Relaxed structures from a DFT study of Pd on Si's site in GeSi3 (P-4m2)

They can include metastable forms and reference structures, such as a clean host or a free molecule. Learned potentials proposed many of the starting structures, and made any amorphous part.

A periodic cell (Ge12PdSi35, charge -2), relaxed in r2SCAN:
48
Lattice="-3.8855 -7.7711 -5.4926 3.8855 -7.7711 5.4926 -7.7711 3.8855 5.4926" pbc="T T T"
Si -5.828 -5.84 -2.821
Si -1.957 -11.586 -1.442
Si -5.813 -7.742 -1.41
Si -1.892 -7.579 -1.366
Si -5.801 -3.918 -1.447
Si -1.977 -4.068 -1.325
Ge -0.051 -11.675 -0.023
Ge -3.887 -11.644 -0.003
Ge -7.777 -7.758 -0.007
Ge 0.009 -7.779 0.036
Ge -3.85 -7.747 0.001
Ge -7.717 -3.878 -0.04
Ge -3.897 -3.859 0.039
Ge -0.022 -3.862 0.029
Si -0.002 -13.592 1.391
Si -0.001 -9.752 1.39
Si -3.895 -9.705 1.4
Si -7.762 -5.805 1.396
Si -3.9 -5.817 1.43
Si 0.023 -5.82 1.419
Si -7.763 -1.995 1.419
Si -3.866 -1.913 1.442
Si 0.024 -1.896 1.404
Si -1.941 -9.724 2.733
Si -1.932 -5.819 2.75
Pd -9.72 -1.924 2.664
Si -5.817 -1.931 2.72
Si 1.915 -9.859 2.765
Si -5.829 -9.719 2.753
Si -5.834 -5.834 2.775
Si 1.945 -5.822 2.757
Si -9.699 -5.691 2.752
Si -1.915 -1.924 2.757
Si -5.827 -11.669 4.095
Si -5.837 -7.783 4.113
Si -1.946 -7.774 4.072
Si 1.943 -7.835 4.063
Si -5.835 -3.87 4.088
Si -1.949 -3.879 4.094
Si -5.857 -0.002 4.088
Ge -3.865 -7.825 5.499
Ge 0.002 -7.774 5.485
Ge 3.863 -7.75 5.47
Ge -3.903 -3.906 5.51
Si -3.918 -5.876 6.901
Si -0.03 -5.829 6.892
Si -3.887 -1.941 6.892
Si -1.971 -5.833 8.234

A periodic cell (Ge12PdSi35, charge -2, atomic moments summing to 1 μB), relaxed in r2SCAN:
48
Lattice="-3.8855 -7.7711 -5.4926 3.8855 -7.7711 5.4926 -7.7711 3.8855 5.4926" pbc="T T T"
Si -5.898 -5.829 -2.776
Si -1.929 -7.695 -1.48
Si -1.944 -3.964 -1.47
Si -1.951 -11.647 -1.418
Si -5.82 -7.76 -1.414
Si -5.831 -3.895 -1.417
Ge -0.037 -15.514 0.02
Ge -0.039 -11.692 0.026
Ge -7.757 -7.761 0.011
Ge -3.845 -7.773 -0.031
Ge -0.032 -7.782 -0.029
Ge -3.855 -3.883 -0.027
Ge -0.034 -3.869 -0.025
Ge -7.737 -3.847 0.041
Si -3.906 -9.709 1.399
Si -0.016 -9.724 1.389
Si -7.749 -5.819 1.419
Si -3.883 -5.83 1.387
Si 0.006 -5.826 1.367
Si -3.833 -1.943 1.399
Si 0.038 -1.93 1.392
Si -0.059 -13.608 1.475
Si -7.7 -1.94 1.498
Pd -9.714 -1.94 2.626
Si -1.955 -9.717 2.738
Si -1.927 -5.824 2.729
Si 1.93 -5.828 2.737
Si -5.741 -1.934 2.739
Si -1.901 -1.93 2.733
Si -5.831 -9.716 2.773
Si 1.9 -9.74 2.761
Si -9.699 -5.804 2.756
Si -5.806 -5.837 2.776
Si -5.832 -11.647 4.141
Si -5.832 -7.782 4.137
Si -1.952 -7.765 4.072
Si 1.927 -7.782 4.075
Si -5.819 -3.875 4.094
Si -1.943 -3.88 4.073
Si -5.826 -0.002 4.102
Ge -3.861 -7.803 5.535
Ge -0.013 -7.766 5.494
Ge -3.881 -3.898 5.509
Ge -0.012 -3.888 5.494
Si -3.917 -5.84 6.921
Si -0.069 -5.828 6.906
Si -3.884 -1.942 6.902
Si -1.983 -5.818 8.275

A periodic cell (Ge12PdSi35), relaxed in r2SCAN:
48
Lattice="-3.8855 -7.7711 -5.4926 3.8855 -7.7711 5.4926 -7.7711 3.8855 5.4926" pbc="T T T"
Ge -3.907 -7.742 -5.452
Si -5.995 -5.822 -2.716
Si -1.937 -7.692 -1.501
Si -1.957 -3.983 -1.496
Si -1.953 -11.653 -1.385
Si -5.839 -7.775 -1.408
Si -5.86 -3.866 -1.385
Ge -0.022 -11.68 0.041
Ge -7.751 -7.777 0.033
Ge -3.861 -7.745 -0.049
Ge -3.864 -3.912 -0.043
Ge -7.763 -3.847 0.082
Si -3.898 -9.695 1.388
Si -0.042 -9.709 1.385
Si -7.723 -5.834 1.429
Si -3.882 -5.834 1.403
Si -0.011 -5.838 1.391
Si -3.788 -1.956 1.374
Si 0.027 -1.954 1.369
Si -0.166 -13.597 1.552
Si -7.608 -1.935 1.567
Pd -9.716 -1.944 2.531
Si -1.968 -9.704 2.745
Si 1.902 -9.731 2.721
Si -9.69 -5.816 2.706
Si 1.928 -5.83 2.738
Si -1.887 -1.945 2.732
Si -5.819 -9.706 2.773
Si -5.797 -5.846 2.795
Si -1.941 -5.83 2.751
Si -5.651 -1.955 2.77
Si -1.959 -7.774 4.1
Si 1.924 -7.774 4.111
Si -5.789 -3.891 4.113
Si -1.943 -3.883 4.082
Si -5.796 -0.007 4.11
Si -5.826 -11.624 4.157
Si -5.821 -7.795 4.157
Ge -7.795 -3.875 5.437
Ge -7.797 -0.029 5.432
Ge -0.018 -7.767 5.505
Ge -3.863 -3.891 5.527
Ge -0.018 -3.878 5.5
Ge -3.869 -7.794 5.57
Si -3.9 -5.826 6.935
Si -0.102 -5.82 6.908
Si -3.881 -1.947 6.926
Si -1.989 -5.811 8.303

A periodic cell (Ge12PdSi35, atomic moments summing to 1 μB), relaxed in r2SCAN:
48
Lattice="-3.8855 -7.7711 -5.4926 3.8855 -7.7711 5.4926 -7.7711 3.8855 5.4926" pbc="T T T"
Si -5.835 -5.832 -2.751
Si -1.951 -11.634 -1.398
Si -5.826 -7.763 -1.397
Si -1.942 -7.719 -1.358
Si -1.95 -3.95 -1.363
Si -5.822 -3.887 -1.405
Ge -3.89 -11.654 0.01
Ge -0.009 -11.651 -0.007
Ge -7.773 -7.761 0.006
Ge -3.888 -7.768 0.018
Ge -0.002 -7.774 0.019
Ge -7.762 -3.881 -0.003
Ge -3.888 -3.888 0.017
Ge 0.001 -3.883 0.008
Si -0.015 -13.595 1.408
Si -3.892 -9.722 1.417
Si -0.003 -9.733 1.41
Si -7.764 -5.816 1.408
Si -3.89 -5.828 1.425
Si 0.006 -5.827 1.419
Si -7.755 -1.939 1.409
Si -3.877 -1.936 1.422
Si -0.001 -1.926 1.414
Si 1.939 -9.774 2.744
Si -1.943 -9.715 2.749
Si -9.71 -5.774 2.738
Pd -9.715 -1.95 2.716
Si -5.833 -9.715 2.756
Si -5.83 -5.825 2.764
Si -1.938 -5.821 2.757
Si 1.945 -5.827 2.751
Si -5.821 -1.942 2.754
Si -1.936 -1.939 2.762
Si -5.826 -11.659 4.095
Si -5.831 -7.774 4.097
Si -1.938 -7.771 4.086
Si 1.941 -7.795 4.103
Si -5.834 -3.883 4.101
Si -1.947 -3.884 4.101
Si -5.831 0.003 4.094
Ge -3.879 -7.773 5.489
Ge -0.002 -7.779 5.501
Ge -3.894 -3.889 5.507
Ge -7.768 3.876 5.489
Si -3.888 -5.841 6.9
Si -0.01 -5.832 6.898
Si -3.887 -1.94 6.898
Si -1.947 -5.831 8.245

A periodic cell (Ge12PdSi35, charge +2), relaxed in r2SCAN:
48
Lattice="-3.8855 -7.7711 -5.4926 3.8855 -7.7711 5.4926 -7.7711 3.8855 5.4926" pbc="T T T"
Si -5.805 -5.823 -2.726
Pd -1.928 -5.826 -2.646
Si -1.935 -11.681 -1.381
Si -1.952 -7.879 -1.407
Si -5.832 -7.778 -1.423
Si -5.843 -3.86 -1.396
Si -1.962 -3.787 -1.402
Ge -3.902 -7.766 -0.024
Ge -11.622 -3.895 -0.007
Ge -7.805 -3.898 -0.001
Ge -3.902 -3.893 -0.012
Si 0.056 -13.586 1.43
Si -3.879 -9.722 1.391
Si -0.01 -9.71 1.414
Si -7.762 -5.847 1.379
Si -3.876 -5.833 1.392
Si -0.013 -5.836 1.395
Si -7.81 -1.939 1.403
Si -3.905 -1.932 1.394
Si -0.027 -1.943 1.39
Si -5.827 -9.707 2.723
Si -1.953 -9.699 2.745
Si -9.714 -5.877 2.68
Si -5.827 -5.827 2.721
Si -1.947 -5.827 2.743
Si -1.956 -1.951 2.737
Si -5.856 -1.952 2.766
Si -5.826 -11.649 4.062
Si -5.821 -7.768 4.063
Si -1.95 -7.769 4.094
Si 1.942 -7.735 4.125
Si -5.82 -3.904 4.082
Si -1.939 -3.888 4.078
Si -5.821 0.009 4.076
Ge -3.911 -7.752 5.49
Ge -0.011 -7.77 5.491
Ge -7.733 -7.742 5.485
Ge -7.772 -3.886 5.459
Ge -3.876 -3.883 5.474
Ge 0.003 -3.883 5.479
Ge -7.768 -0.017 5.454
Ge -3.881 -0.012 5.469
Si -3.863 -5.813 6.884
Si 0.021 -5.823 6.88
Si -3.88 -1.947 6.876
Si -5.815 -5.775 8.196
Si -1.92 -5.83 8.227
Si -5.822 -1.942 8.202

A periodic cell (Ge12PdSi35, charge -4), relaxed in r2SCAN:
48
Lattice="-3.8855 -7.7711 -5.4926 3.8855 -7.7711 5.4926 -7.7711 3.8855 5.4926" pbc="T T T"
Si -5.792 -5.825 -2.841
Si -1.943 -9.646 -2.685
Si -1.915 -7.655 -1.455
Si -1.95 -11.621 -1.447
Si -5.801 -7.73 -1.427
Si -5.797 -3.909 -1.449
Si -1.925 -3.928 -1.437
Ge -0.041 -11.707 -0.008
Ge -3.829 -7.79 -0.023
Ge -0.04 -7.797 0.007
Ge -7.767 -7.741 -0.018
Ge -3.841 -3.851 -0.019
Ge -7.716 -3.845 -0.004
Ge -0.038 -3.814 0.012
Si 0.027 -5.799 1.349
Si 0.077 -13.619 1.411
Si -0.005 -9.755 1.4
Si -3.911 -9.723 1.403
Si -7.783 -5.8 1.411
Si -3.882 -5.818 1.371
Si -7.802 -1.943 1.446
Si -3.881 -1.931 1.429
Si 0.036 -1.888 1.426
Si -1.947 -9.718 2.732
Si -1.909 -5.8 2.706
Pd -9.701 -1.9 2.707
Si -5.83 -1.908 2.711
Si -1.922 -1.905 2.738
Si -5.836 -9.714 2.765
Si 1.885 -9.731 2.799
Si -5.815 -5.818 2.751
Si 1.917 -7.758 4.03
Si -1.947 -7.743 4.042
Si -5.837 -11.662 4.112
Si -5.834 -7.759 4.107
Si -5.857 -3.854 4.076
Si -1.945 -3.865 4.065
Si -5.864 0.019 4.086
Ge -3.855 -7.809 5.504
Ge -0.007 -7.77 5.482
Ge 3.831 -7.74 5.473
Ge -3.902 -3.901 5.494
Ge -0.002 -3.896 5.485
Si -3.948 -5.855 6.915
Si -0.036 -5.839 6.904
Si -3.877 -1.93 6.878
Si -1.979 -5.816 8.237
Si -5.826 -1.911 8.207

A periodic cell (Ge12PdSi35, charge -3, atomic moments summing to 0.5 μB), relaxed in r2SCAN:
48
Lattice="-3.8855 -7.7711 -5.4926 3.8855 -7.7711 5.4926 -7.7711 3.8855 5.4926" pbc="T T T"
Si -5.814 -5.844 -2.817
Si -1.934 -9.637 -2.7
Si -1.956 -11.627 -1.433
Si -5.806 -7.748 -1.407
Si -1.922 -7.653 -1.396
Si -1.938 -4.024 -1.394
Si -5.8 -3.924 -1.432
Ge -0.05 -11.697 -0.002
Ge -7.772 -7.753 -0.002
Ge -3.847 -7.786 0.009
Ge -0.026 -7.8 0.027
Ge -7.719 -3.857 -0.003
Ge -3.856 -3.866 0.011
Ge -0.029 -3.845 0.026
Si 0.031 -13.612 1.412
Si 0.002 -9.758 1.404
Si -3.908 -9.725 1.42
Si -7.771 -5.805 1.414
Si -3.893 -5.826 1.406
Si 0.023 -5.821 1.385
Si -7.784 -1.951 1.439
Si -3.869 -1.931 1.438
Si 0.035 -1.9 1.422
Si -1.942 -9.733 2.742
Si -1.922 -5.819 2.732
Si 1.937 -5.831 2.748
Pd -9.714 -1.953 2.688
Si -5.822 -1.928 2.719
Si 1.907 -9.809 2.791
Si -5.838 -9.731 2.774
Si -5.825 -5.831 2.773
Si -1.916 -1.924 2.754
Si -5.833 -11.677 4.121
Si -5.839 -7.779 4.118
Si -1.942 -7.765 4.062
Si 1.934 -7.817 4.058
Si -5.851 -3.867 4.093
Si -1.946 -3.882 4.089
Si -5.857 -0.004 4.097
Ge -3.855 -7.812 5.499
Ge -0.002 -7.779 5.49
Ge 3.846 -7.75 5.486
Ge -3.904 -3.904 5.507
Ge -0.005 -3.894 5.501
Si -3.928 -5.864 6.911
Si -0.033 -5.843 6.908
Si -3.887 -1.941 6.896
Si -1.975 -5.833 8.247

A periodic cell (Ge12PdSi35, charge -1, atomic moments summing to 0.5 μB), relaxed in r2SCAN:
48
Lattice="-3.8855 -7.7711 -5.4926 3.8855 -7.7711 5.4926 -7.7711 3.8855 5.4926" pbc="T T T"
Ge -3.907 -7.738 -5.449
Si -5.937 -5.824 -2.742
Si -1.942 -4.029 -1.488
Si -1.959 -11.636 -1.41
Si -5.83 -7.763 -1.402
Si -1.946 -7.679 -1.411
Si -5.853 -3.879 -1.385
Ge -0.044 -11.673 0.017
Ge -7.759 -7.758 0.028
Ge -3.872 -7.781 -0.001
Ge -0.019 -7.779 -0.01
Ge -3.854 -3.922 -0.037
Ge -7.764 -3.834 0.072
Si -3.905 -9.722 1.415
Si -0.02 -9.726 1.395
Si -7.748 -5.812 1.434
Si -3.889 -5.839 1.412
Si 0.007 -5.831 1.389
Si -3.807 -1.963 1.385
Si 0.023 -1.941 1.38
Si -0.111 -13.561 1.501
Si -7.663 -1.884 1.512
Pd -9.716 -1.99 2.584
Si 1.916 -9.775 2.739
Si -1.954 -9.715 2.748
Si -9.71 -5.784 2.74
Si -1.929 -5.819 2.739
Si 1.932 -5.83 2.747
Si -5.705 -1.946 2.742
Si -1.898 -1.939 2.741
Si -5.828 -9.714 2.783
Si -5.811 -5.839 2.791
Si -5.829 -7.785 4.146
Si -1.939 -7.761 4.072
Si 1.94 -7.793 4.102
Si -5.815 -3.879 4.104
Si -1.946 -3.881 4.087
Si -5.804 -0.004 4.096
Si -5.833 -11.64 4.15
Ge -7.79 -0.018 5.446
Ge -3.845 -7.777 5.52
Ge -0.009 -7.78 5.498
Ge -3.882 -3.88 5.518
Ge -0.013 -3.889 5.502
Si -3.903 -5.828 6.915
Si -0.074 -5.833 6.907
Si -3.882 -1.936 6.919
Si -1.982 -5.815 8.28

A periodic cell (Ge12PdSi35, charge -1, atomic moments summing to 1.5 μB), relaxed in r2SCAN:
48
Lattice="-3.8855 -7.7711 -5.4926 3.8855 -7.7711 5.4926 -7.7711 3.8855 5.4926" pbc="T T T"
Ge -3.894 -7.767 -5.48
Si -5.809 -5.832 -2.758
Si -1.94 -9.712 -2.729
Pd -1.935 -5.825 -2.714
Si -1.944 -11.66 -1.399
Si -5.82 -7.764 -1.4
Si -1.942 -7.778 -1.406
Si -5.823 -3.892 -1.402
Si -1.94 -3.879 -1.402
Ge -0.007 -11.669 0.013
Ge -7.771 -7.762 0
Ge -3.872 -7.784 0.006
Ge -0.019 -7.788 0.005
Ge -7.763 -3.872 0.014
Ge -3.873 -3.875 0.002
Ge -0.016 -3.865 0.007
Si 0.043 -13.607 1.429
Si -3.897 -9.723 1.416
Si 0.003 -9.729 1.416
Si -7.773 -5.823 1.409
Si -3.881 -5.827 1.397
Si 0.003 -5.826 1.391
Si -7.797 -1.937 1.426
Si -3.889 -1.939 1.421
Si 0.009 -1.93 1.42
Si -1.934 -5.824 2.746
Si 1.938 -5.83 2.747
Si -5.84 -1.935 2.749
Si -5.836 -9.721 2.762
Si -1.945 -9.718 2.754
Si 1.936 -9.716 2.764
Si -5.824 -5.827 2.752
Si -1.937 -1.935 2.756
Si -5.833 -11.663 4.106
Si -5.833 -7.77 4.097
Si -1.943 -7.768 4.086
Si 1.94 -7.773 4.095
Si -5.839 -3.882 4.093
Si -1.945 -3.884 4.091
Si -5.84 0.002 4.098
Ge -3.882 -7.779 5.502
Ge -0.004 -7.774 5.503
Ge -3.893 -3.89 5.5
Ge -0.003 -3.892 5.503
Si -3.894 -5.834 6.903
Si -0.005 -5.834 6.906
Si -3.887 -1.94 6.894
Si -1.947 -5.828 8.25

A periodic cell (Ge12PdSi35, charge -2), relaxed in r2SCAN:
48
Lattice="-3.8855 -7.7711 -5.4926 3.8855 -7.7711 5.4926 -7.7711 3.8855 5.4926" pbc="T T T"
Si -5.861 -5.797 -2.756
Si -1.934 -9.67 -2.73
Si -1.956 -11.65 -1.445
Si -5.851 -7.718 -1.412
Si -1.892 -7.734 -1.397
Si -5.878 -3.909 -1.382
Si -1.918 -3.911 -1.388
Ge -0.035 -11.829 -0.051
Ge -7.763 -7.775 0.018
Ge -3.874 -7.755 -0.036
Ge 0.011 -7.838 0.032
Ge -3.888 -3.874 -0.016
Ge -7.785 -3.848 0.041
Ge -0.002 -3.818 0.024
Si -0.012 -9.85 1.401
Si -3.876 -9.705 1.361
Si -7.773 -5.819 1.41
Si -3.883 -5.824 1.391
Si -0.001 -5.832 1.386
Si -3.852 -1.94 1.403
Si 0.033 -1.8 1.393
Pd 0.006 -13.624 1.531
Si -7.76 -1.925 1.473
Si 1.921 -9.762 2.745
Si -5.807 -9.724 2.71
Si -1.955 -9.744 2.747
Si -5.818 -5.832 2.744
Si -1.94 -5.831 2.744
Si 1.919 -5.836 2.727
Si -5.792 -1.938 2.749
Si -1.91 -1.897 2.742
Si -9.684 -1.936 2.758
Si -5.805 -11.671 4.047
Si 1.944 -7.792 4.05
Si -5.841 -7.794 4.073
Si -1.937 -7.787 4.087
Si -5.822 -3.894 4.09
Si -1.925 -3.868 4.069
Si -5.826 0.007 4.096
Ge -7.748 -11.495 5.399
Ge -3.893 -7.797 5.498
Ge 0.019 -7.769 5.491
Ge -3.876 -3.893 5.488
Ge 0.007 -3.904 5.491
Si -3.914 -5.845 6.887
Si -0.015 -5.84 6.918
Si -3.896 -1.957 6.896
Si -1.963 -5.85 8.204

A periodic cell (Ge12PdSi35, charge -2, atomic moments summing to 1.1 μB), relaxed in r2SCAN:
48
Lattice="-3.8855 -7.7711 -5.4926 3.8855 -7.7711 5.4926 -7.7711 3.8855 5.4926" pbc="T T T"
Si -5.935 -5.837 -2.824
Si -5.854 -7.742 -1.455
Si -5.861 -3.926 -1.454
Si -1.913 -11.649 -1.387
Si -1.9 -7.73 -1.44
Si -1.903 -3.912 -1.43
Ge -3.88 -7.757 -0.062
Ge -3.881 -3.897 -0.061
Ge -7.756 -7.779 0.015
Ge 0.005 -7.784 0.012
Ge -7.757 -3.867 0.011
Ge -0.004 -15.458 0.054
Ge -0.007 -11.737 0.06
Si -3.906 -9.703 1.359
Si -0.016 -9.746 1.392
Si -7.755 -5.823 1.404
Si -3.882 -5.827 1.369
Si 0.016 -5.828 1.407
Si -3.841 -1.958 1.363
Si -7.689 -1.934 1.433
Si 0.046 -1.908 1.389
Pd -0.002 -13.602 1.612
Si -1.969 -9.726 2.723
Si -5.806 -5.83 2.748
Si -1.942 -5.834 2.73
Si -9.619 -1.927 2.69
Si -5.751 -1.94 2.738
Si -1.91 -1.934 2.717
Si -5.824 -9.714 2.754
Si 1.904 -9.726 2.752
Si -9.692 -5.814 2.756
Si 1.939 -5.833 2.773
Si -5.849 -11.655 4.112
Si -5.855 -7.769 4.107
Si -1.957 -7.782 4.071
Si 1.966 -7.785 4.104
Si -5.815 -3.882 4.088
Si -1.944 -3.879 4.064
Si -5.813 0.001 4.088
Ge -3.89 -7.781 5.501
Ge -0.007 -7.773 5.474
Ge -3.88 -3.89 5.504
Ge -0.008 -3.898 5.479
Ge -7.756 0.016 5.504
Si -3.927 -5.838 6.906
Si -0.094 -5.838 6.893
Si -3.897 -1.949 6.911
Si -1.997 -5.822 8.242

A periodic cell (Ge12PdSi35), relaxed in r2SCAN:
48
Lattice="-3.8855 -7.7711 -5.4926 3.8855 -7.7711 5.4926 -7.7711 3.8855 5.4926" pbc="T T T"
Ge -3.878 -7.686 -5.406
Pd -3.889 -5.823 -3.824
Si -6.002 -5.834 -2.877
Si -5.847 -7.745 -1.465
Si -5.837 -3.92 -1.47
Si -1.921 -7.747 -1.435
Si -1.927 -3.912 -1.433
Si -1.934 -11.673 -1.345
Ge -3.89 -7.749 -0.054
Ge -7.756 -7.768 0.006
Ge -7.734 -3.9 0
Ge -3.889 -3.91 -0.049
Ge -0.003 -11.716 0.087
Si -3.911 -9.693 1.366
Si -7.749 -5.837 1.416
Si -3.897 -5.835 1.387
Si 0.009 -5.827 1.426
Si -3.837 -1.959 1.362
Si -7.612 -1.948 1.398
Si 0.04 -1.925 1.448
Si -0.022 -9.723 1.461
Si -9.546 -1.941 2.632
Si -1.989 -9.707 2.738
Si -1.953 -5.825 2.734
Si -1.927 -1.944 2.731
Si -5.827 -9.707 2.757
Si 1.916 -9.702 2.797
Si -9.672 -5.832 2.78
Si -5.817 -5.842 2.773
Si 1.95 -5.821 2.767
Si -5.729 -1.951 2.753
Si -5.836 -11.626 4.141
Si -5.834 -7.795 4.142
Si -1.964 -7.764 4.075
Si -5.809 -3.893 4.1
Si -1.962 -3.882 4.075
Si -5.813 -0.003 4.093
Si 1.946 -7.739 4.155
Ge -3.871 -7.768 5.52
Ge -0.038 -7.763 5.496
Ge -7.767 -3.889 5.485
Ge -3.883 -3.887 5.52
Ge -0.038 -3.88 5.489
Ge -7.76 0.004 5.483
Si -3.943 -5.825 6.926
Si -0.175 -5.815 6.892
Si -3.886 -1.94 6.909
Si -2.042 -5.815 8.284

A periodic cell (Ge12PdSi35, atomic moments summing to 1 μB), relaxed in r2SCAN:
48
Lattice="-3.8855 -7.7711 -5.4926 3.8855 -7.7711 5.4926 -7.7711 3.8855 5.4926" pbc="T T T"
Si -5.861 -5.828 -2.731
Si -1.95 -11.657 -1.426
Si -5.834 -7.766 -1.395
Si -1.933 -7.771 -1.398
Si -5.835 -3.888 -1.393
Si -1.942 -3.882 -1.398
Ge -7.775 -7.773 0.012
Ge -3.879 -7.764 -0.007
Ge -7.773 -3.879 0.012
Ge -3.883 -3.876 -0.003
Si -0.002 -9.773 1.42
Si -3.876 -9.715 1.38
Si -7.768 -5.826 1.402
Si -3.879 -5.824 1.395
Si -0.003 -5.83 1.401
Si -7.763 -1.937 1.419
Si -3.876 -1.94 1.404
Si 0.006 -1.883 1.416
Pd -0.004 -13.6 1.471
Si -5.817 -9.717 2.722
Si -1.949 -9.725 2.748
Si -9.705 -5.807 2.745
Si -5.819 -5.822 2.737
Si -1.941 -5.831 2.749
Si -9.687 -1.942 2.755
Si -5.814 -1.941 2.75
Si -1.938 -1.929 2.751
Si -5.811 -11.653 4.069
Si -5.812 -7.779 4.069
Si -1.938 -7.779 4.09
Si 1.93 -7.774 4.075
Si -5.821 -3.89 4.086
Si -1.932 -3.883 4.082
Si -5.823 0.006 4.085
Ge -7.764 -11.611 5.434
Ge -7.769 -7.814 5.436
Ge -3.883 -7.783 5.494
Ge 0.003 -7.774 5.495
Ge -7.764 -3.91 5.49
Ge -3.877 -3.889 5.488
Ge 0.008 -3.893 5.488
Ge -7.769 0.025 5.485
Si -3.892 -5.835 6.884
Si -0.007 -5.831 6.896
Si -3.888 -1.954 6.891
Si -5.825 -5.849 8.234
Si -1.953 -5.836 8.225
Si -5.835 -1.946 8.224

A periodic cell (Ge12PdSi35, charge +2), relaxed in r2SCAN:
48
Lattice="-3.8855 -7.7711 -5.4926 3.8855 -7.7711 5.4926 -7.7711 3.8855 5.4926" pbc="T T T"
Si -1.979 -5.823 -2.755
Si -5.81 -5.819 -2.717
Si -1.955 -11.646 -1.384
Si -5.802 -7.778 -1.389
Si -1.98 -7.784 -1.395
Si -5.792 -3.856 -1.391
Si -1.981 -3.857 -1.398
Ge -3.894 -11.627 0.012
Ge -7.769 -7.754 0.003
Ge -3.888 -7.759 0.034
Ge -7.756 -3.893 0
Ge -3.885 -3.872 0.034
Pd -0.02 -13.582 1.351
Si -3.882 -9.702 1.423
Si -7.761 -5.824 1.405
Si -3.882 -5.818 1.424
Si -0.008 -5.817 1.435
Si -0.013 -1.963 1.45
Si -7.792 -1.93 1.382
Si -3.903 -1.925 1.419
Si 0.001 -9.663 1.472
Si -5.835 -9.695 2.75
Si -9.704 -5.814 2.74
Si -1.951 -9.685 2.775
Si -5.831 -5.803 2.755
Si -1.946 -5.811 2.769
Si -5.846 -1.932 2.761
Si -1.963 -1.938 2.764
Si -5.799 -11.633 4.09
Si -5.801 -7.761 4.099
Si -1.943 -7.747 4.114
Si 1.928 -7.735 4.116
Si -5.825 -3.873 4.098
Si -1.95 -3.873 4.108
Si -5.821 0.012 4.09
Ge -0.008 -7.766 5.511
Ge -3.879 -7.748 5.511
Ge -7.759 -7.642 5.468
Ge -7.777 -3.851 5.465
Ge -3.889 -3.872 5.507
Ge -7.775 -0.013 5.458
Ge -7.752 3.803 5.467
Si -3.871 -5.809 6.904
Si 0.03 -5.806 6.879
Si -3.881 -1.932 6.895
Si -1.925 -5.825 8.248
Si -5.817 -1.921 8.24
Si -5.801 -5.811 8.254

A periodic cell (Ge12PdSi35, charge -4), relaxed in r2SCAN:
48
Lattice="-3.8855 -7.7711 -5.4926 3.8855 -7.7711 5.4926 -7.7711 3.8855 5.4926" pbc="T T T"
Pd -3.913 -6.074 -3.945
Si -5.861 -5.781 -2.767
Si -1.966 -5.77 -2.755
Si -5.819 -7.69 -1.459
Si -1.907 -7.694 -1.458
Si -1.903 -11.634 -1.437
Si -5.89 -3.883 -1.405
Si -1.89 -3.89 -1.394
Ge -3.861 -7.764 -0.055
Ge -0.008 -7.879 0.007
Ge -7.73 -7.79 0.009
Ge -3.882 -3.886 -0.03
Ge 0.024 -3.917 0.046
Ge -7.795 -3.849 0.041
Ge -0.039 -11.933 0.057
Si -0.01 -9.88 1.335
Si 0.055 -1.899 1.342
Si -3.885 -9.707 1.352
Si -0.005 -5.917 1.406
Si -7.765 -5.826 1.402
Si -3.882 -5.836 1.376
Si -3.84 -1.949 1.392
Si -7.781 -1.93 1.483
Si 1.898 -9.753 2.71
Si -5.813 -9.696 2.735
Si -1.939 -9.717 2.724
Si -9.711 -5.773 2.74
Si -1.947 -5.825 2.747
Si -5.781 -1.909 2.738
Si -1.877 -1.877 2.714
Si -5.811 -5.812 2.753
Si 1.916 -5.842 2.756
Si -5.827 -11.67 4.043
Si 1.951 -7.818 4.019
Si -1.939 -3.842 4.045
Si -5.883 -7.763 4.105
Si -1.936 -7.77 4.078
Si -5.831 -3.867 4.08
Si -5.808 0.024 4.086
Ge -3.897 -7.81 5.494
Ge 0.038 -7.789 5.474
Ge -3.886 -3.904 5.49
Ge 0.015 -3.908 5.464
Si -3.912 -5.853 6.883
Si -0.014 -5.856 6.897
Si -3.906 -1.964 6.906
Si -1.954 -5.827 8.193
Ge -3.89 -3.918 10.875

A periodic cell (Ge12PdSi35, charge -3, atomic moments summing to 0.5 μB), relaxed in r2SCAN:
48
Lattice="-3.8855 -7.7711 -5.4926 3.8855 -7.7711 5.4926 -7.7711 3.8855 5.4926" pbc="T T T"
Pd -3.895 -5.965 -3.955
Si -5.857 -5.795 -2.766
Si -1.922 -11.651 -1.437
Si -5.841 -7.714 -1.441
Si -1.896 -7.72 -1.434
Si -5.885 -3.904 -1.399
Si -1.901 -3.903 -1.397
Ge -3.869 -7.767 -0.053
Ge -0.035 -11.868 0.02
Ge -7.753 -7.789 0.007
Ge 0.004 -7.848 0.017
Ge -7.789 -3.852 0.039
Ge -3.884 -3.883 -0.033
Ge 0.01 -3.875 0.029
Si -0.018 -9.85 1.354
Si -3.887 -9.714 1.354
Si 0.004 -5.868 1.391
Si -7.769 -5.829 1.402
Si -3.879 -5.833 1.376
Si -3.849 -1.949 1.388
Si 0.043 -1.87 1.353
Si -7.774 -1.928 1.474
Si 1.9 -9.764 2.714
Si -5.815 -9.723 2.724
Si -1.95 -9.736 2.729
Si 1.919 -5.851 2.746
Si -9.711 -5.791 2.745
Si -5.813 -5.831 2.742
Si -1.939 -5.833 2.739
Si -9.713 -1.907 2.745
Si -5.788 -1.937 2.735
Si -1.896 -1.897 2.716
Si -5.82 -11.685 4.048
Si 1.958 -7.825 4.031
Si -5.87 -7.784 4.086
Si -1.941 -7.785 4.079
Si -5.82 -3.888 4.084
Si -1.925 -3.86 4.055
Si -5.822 0.002 4.084
Ge -3.901 -7.806 5.489
Ge 0.032 -7.785 5.468
Ge -3.875 -3.903 5.488
Ge 0.015 -3.917 5.475
Si -3.911 -5.858 6.885
Si -0.008 -5.858 6.901
Si -3.903 -1.964 6.9
Si -1.951 -5.847 8.193
Ge -3.879 -3.828 10.892
